Relaxed structures from a DFT study of a free-standing (001) film of 4 cation layers cut from polar orthorhombic (Pca21) Hf0.5Zr0.5O2; polar axis c, Hf and Zr in alternate planes, bare, faces named by its polarization as cut

They can include metastable forms, forms that only their symmetry keeps from distorting, and reference structures, such as a clean host or a free molecule. Many lattices were held, and may come from another functional. Learned potentials proposed many of the starting structures, and made any amorphous part.

A film (4 Hf, 16 O and 4 Zr atoms), relaxed in r2SCAN+rVV10:
24
Lattice="5.0381 0 0 -0.0016 5.2489 0 0 0 23.4" pbc="T T F"
O 4.671 1.442 6.982
O 0.429 4.076 6.996
Zr 4.124 3.056 7.97
Hf 0.931 0.432 8.068
O 2.456 1.728 8.819
O 2.57 4.38 8.825
O 0.01 1.874 9.47
O 5.006 4.515 9.479
Hf 3.531 0.527 10.28
Zr 1.507 3.147 10.277
O 2.957 2.249 11.329
O 2.093 4.88 11.347
O 4.612 0.471 12.054
O 0.437 3.103 12.07
Zr 4.027 2.204 13.123
Hf 1.01 4.824 13.12
O 2.488 0.837 13.922
O 2.529 3.477 13.929
O 0.052 0.972 14.575
O 4.975 3.622 14.58
Hf 3.449 4.919 15.332
Zr 1.606 2.294 15.43
O 2.948 1.274 16.404
O 2.153 3.908 16.418

A film (4 Hf, 16 O and 4 Zr atoms), relaxed in r2SCAN+rVV10:
24
Lattice="5.0381 0 0 -0.0016 5.2489 0 0 0 24" pbc="T T F"
O 1.982 1.082 7.006
O 4.757 3.662 7.307
Zr 3.203 2.384 7.892
Hf 0.856 5.067 8.152
O 4.426 1.075 8.684
O 2.404 3.944 9.038
O 2.054 1.373 9.597
O 0.079 4.284 10.042
Hf 3.509 0.227 10.502
Zr 1.269 2.864 10.836
O 4.722 1.624 11.297
O 2.808 3.974 11.774
O 2.398 1.256 12.226
O 0.484 3.607 12.703
Zr 3.937 2.368 13.164
Hf 1.697 5.003 13.498
O 0.089 0.947 13.957
O 3.152 3.858 14.403
O 2.802 1.287 14.962
O 0.78 4.156 15.316
Hf 4.351 0.165 15.848
Zr 2.004 2.848 16.108
O 0.45 1.569 16.693
O 3.225 4.149 16.994

A film (4 Hf, 16 O and 4 Zr atoms), relaxed in r2SCAN+rVV10:
24
Lattice="5.0381 0 0 -0.0016 5.2489 0 0 0 23.9" pbc="T T F"
O 4.843 1.838 6.997
O 2.318 4.496 7.02
Hf 1.008 0.571 7.901
Zr 3.537 3.195 7.87
O 2.434 1.721 8.705
O 4.993 4.299 8.772
O 0.148 1.385 9.709
O 2.661 4.049 9.752
Zr 1.599 2.548 10.616
Hf 4.157 5.147 10.615
O 2.796 1.159 11.446
O 0.122 3.673 11.585
O 0.147 0.916 12.331
O 2.532 3.55 12.405
Zr 3.8 2.118 13.218
Hf 1.193 4.708 13.328
O 2.427 0.917 14.096
O 4.779 3.642 14.229
O 4.735 1.216 15.092
O 2.08 3.881 15.162
Hf 3.269 0.086 15.926
Zr 0.694 2.72 16.045
O 2.084 1.375 16.825
O 4.506 4.016 16.903
